Relaxed surfaces of Ba2HfTe2Se2 (Pbam)

Miller indices refer to the conventional cell with roughly a = 8.3 Å, b = 13.1 Å, c = 4.4 Å. A slab's termination, or an adsorbate's site, needn't be the most stable one. Unless it was free, the lattice is the bulk crystal's, which may come from another functional.

A (201) slab (16 Ba, 8 Hf, 16 Se and 16 Te atoms), relaxed in r2SCAN+rVV10 with the first 28 atoms held:
56
Lattice="12.0382 0 0 0 13.136 0 0 0 26.5911" pbc="T T F"
Ba 0.252 2.48 10.905
Ba 6.271 4.088 10.905
Se 3.475 2.474 11.131
Se 9.494 4.094 11.131
Te 6.979 0.702 11.653
Te 0.96 5.866 11.653
Hf 4.102 0 11.793
Hf 10.121 6.568 11.793
Te 7.243 7.27 11.933
Te 1.224 12.434 11.933
Se 10.748 9.042 12.455
Se 4.729 10.662 12.455
Ba 1.933 9.048 12.681
Ba 7.952 10.656 12.681
Ba 9.115 2.48 13.91
Ba 3.096 4.088 13.91
Se 0.3 2.474 14.136
Se 6.319 4.094 14.136
Te 3.805 0.702 14.658
Te 9.824 5.866 14.658
Hf 0.927 0 14.798
Hf 6.946 6.568 14.798
Te 4.069 7.27 14.938
Te 10.088 12.434 14.938
Se 7.573 9.042 15.46
Se 1.554 10.662 15.46
Ba 10.796 9.048 15.686
Ba 4.777 10.656 15.686
Se 6.783 2.413 7.939
Ba 3.606 2.621 7.936
Ba 9.625 3.947 7.936
Se 0.764 4.155 7.939
Te 10.151 0.648 8.773
Te 4.132 5.92 8.773
Te 10.441 7.165 8.94
Te 4.421 12.539 8.94
Hf 7.369 0.102 9.027
Hf 1.35 6.466 9.027
Se 1.86 8.983 9.236
Se 7.879 10.721 9.236
Ba 5.101 9.168 9.535
Ba 11.12 10.536 9.535
Ba 5.947 2.6 17.056
Ba 11.966 3.968 17.056
Se 9.188 2.415 17.355
Se 3.169 4.153 17.355
Hf 3.679 6.67 17.564
Hf 9.698 13.034 17.564
Te 0.607 0.597 17.651
Te 6.627 5.971 17.651
Te 0.897 7.216 17.818
Te 6.916 12.488 17.818
Se 4.265 8.981 18.653
Ba 7.442 9.189 18.655
Ba 1.423 10.515 18.655
Se 10.284 10.723 18.653

A (001) slab (12 Ba, 6 Hf, 12 Se and 12 Te atoms), relaxed in r2SCAN+rVV10 with the first 20 atoms held:
42
Lattice="8.2756 0 0 0 13.136 0 0 0 28.9138" pbc="T T F"
Hf 0 0 12.271
Se 7.364 2.474 12.271
Se 3.226 4.094 12.271
Hf 4.138 6.568 12.271
Se 5.05 9.042 12.271
Se 0.912 10.662 12.271
Te 1.877 0.702 14.457
Ba 4.984 2.48 14.457
Ba 0.846 4.088 14.457
Te 6.014 5.866 14.457
Te 2.261 7.27 14.457
Ba 7.43 9.048 14.457
Ba 3.292 10.656 14.457
Te 6.399 12.434 14.457
Hf 0 0 16.643
Se 7.364 2.474 16.643
Se 3.226 4.094 16.643
Hf 4.138 6.568 16.643
Se 5.05 9.042 16.643
Se 0.912 10.662 16.643
Se 3.403 4.385 7.687
Se 4.872 8.751 7.687
Hf 4.138 6.568 8.6
Ba 4.927 2.442 10.014
Ba 1.006 3.925 9.967
Ba 7.27 9.211 9.967
Ba 3.348 10.694 10.014
Te 1.977 0.687 10.253
Te 6.208 5.83 10.282
Te 2.068 7.306 10.282
Te 6.299 12.449 10.253
Te 2.07 0.738 18.632
Te 6.205 12.398 18.632
Te 6.115 5.881 18.661
Te 2.161 7.255 18.661
Ba 5.144 2.643 18.947
Ba 0.79 4.126 18.899
Ba 7.486 9.01 18.899
Ba 3.132 10.493 18.947
Hf 0 0 20.314
Se 7.541 2.183 21.227
Se 0.734 10.953 21.227

A (101) slab (12 Ba, 6 Hf, 12 Se and 12 Te atoms), relaxed in r2SCAN+rVV10 with the first 16 atoms held:
42
Lattice="9.3591 0 0 0 13.136 0 0 0 27.4264" pbc="T T F"
Ba 8.066 4.088 11.765
Se 3.444 9.042 11.796
Te 8.977 0.702 12.247
Te 9.317 7.27 12.426
Se 5.49 2.474 12.877
Ba 0.869 10.656 12.907
Hf 6.297 0 13.303
Ba 2.365 2.48 13.698
Se 7.103 10.662 13.729
Te 3.276 5.866 14.179
Te 3.616 12.434 14.359
Se 9.149 4.094 14.809
Ba 4.528 9.048 14.84
Hf 0.596 6.568 15.235
Ba 6.024 4.088 15.63
Se 1.403 9.042 15.661
Ba 0.752 3.966 8.02
Te 1.687 0.669 8.412
Te 1.723 7.19 8.623
Se 7.531 2.385 8.793
Ba 2.701 10.477 9.013
Hf 8.503 0.115 9.634
Se 9.033 10.74 9.673
Ba 4.509 2.447 9.844
Te 5.347 5.84 10.421
Te 5.677 12.396 10.443
Se 1.852 4.018 10.914
Ba 6.654 8.994 10.969
Hf 2.7 6.542 11.206
Te 6.913 0.693 16.059
Te 7.26 7.32 16.067
Se 3.485 2.431 16.876
Ba 8.052 10.656 16.991
Hf 4.014 13.062 16.98
Ba 0.309 2.609 17.717
Se 4.941 10.76 17.757
Te 1.57 5.886 17.927
Te 1.484 12.514 18.097
Hf 8.323 6.569 18.51
Ba 2.274 9.26 18.78
Se 7.195 4.411 18.927
Se 8.523 8.722 19.725

A (111) slab (12 Ba, 6 Hf, 12 Se and 12 Te atoms), relaxed in r2SCAN+rVV10 with the first 14 atoms held:
42
Lattice="9.3591 0 0 2.0416 13.6928 0 0 0 25.6387" pbc="T T F"
Te 3.276 3.743 11.608
Se 9.149 1.865 11.712
Ba 10.228 8.698 11.74
Te 8.977 11.937 12.004
Ba 6.024 1.628 12.498
Se 7.103 8.471 12.53
Hf 9.955 4.119 12.819
Hf 6.297 10.965 12.819
Ba 4.528 6.609 13.14
Se 5.49 13.459 13.109
Te 3.616 9.993 13.634
Se 1.403 6.372 13.926
Ba 2.365 13.233 13.899
Te 7.275 4.494 14.031
Se 1.731 3.299 7.85
Ba 2.775 10.041 8.043
Te 5.312 4.937 8.075
Te 10.96 13.108 8.325
Se 9.078 9.709 8.595
Ba 8.037 2.849 8.712
Hf 2.806 5.071 9.243
Se 5.508 0.824 9.29
Hf 8.505 12.156 9.328
Ba 6.637 7.757 9.424
Ba 2.383 0.791 9.93
Te 5.644 11.116 9.916
Se 3.335 7.611 9.984
Te 9.311 5.62 10.401
Te 1.241 2.617 15.238
Se 7.217 0.627 15.655
Ba 8.169 7.446 15.709
Te 6.949 10.815 15.723
Ba 3.915 0.48 16.215
Se 5.044 7.414 16.349
Hf 4.088 9.774 16.311
Hf 7.746 3.166 16.396
Ba 2.514 5.388 16.926
Se 3.516 12.221 17.044
Te 1.634 8.823 17.313
Te 5.24 3.3 17.564
Ba 9.818 11.89 17.596
Se 8.821 4.939 17.788
